Relaxed crystal structures

TaWGaC (P63mc), relaxed in r2SCAN:
{"group": "P6_3mc", "cell": {"a": 3.112, "c": 13.097}, "sites": [["Ta", "2b", "1/3", "2/3", 0.092], ["W", "2b", "1/3", "2/3", 0.4131], ["Ga", "2b", "1/3", "2/3", 0.7558], ["C", "2a", 0, 0, -0.0015]]}

HfW2GaC2 (P63/mmc), relaxed in r2SCAN:
{"group": "P6_3/mmc", "cell": {"a": 3.078, "c": 18.745}, "sites": [["W", "4f", "1/3", "2/3", 0.1385], ["Hf", "2a", 0, 0, 0], ["Ga", "2b", 0, 0, 0.25], ["C", "4f", "1/3", "2/3", 0.575]]}

Co3GaC (Pm-3m), relaxed in PBEsol:
{"group": "Pm-3m", "cell": {"a": 3.686}, "sites": [["Ga", "1a", 0, 0, 0], ["C", "1b", 0.5, 0.5, 0.5], ["Co", "3c", 0, 0.5, 0.5]]}
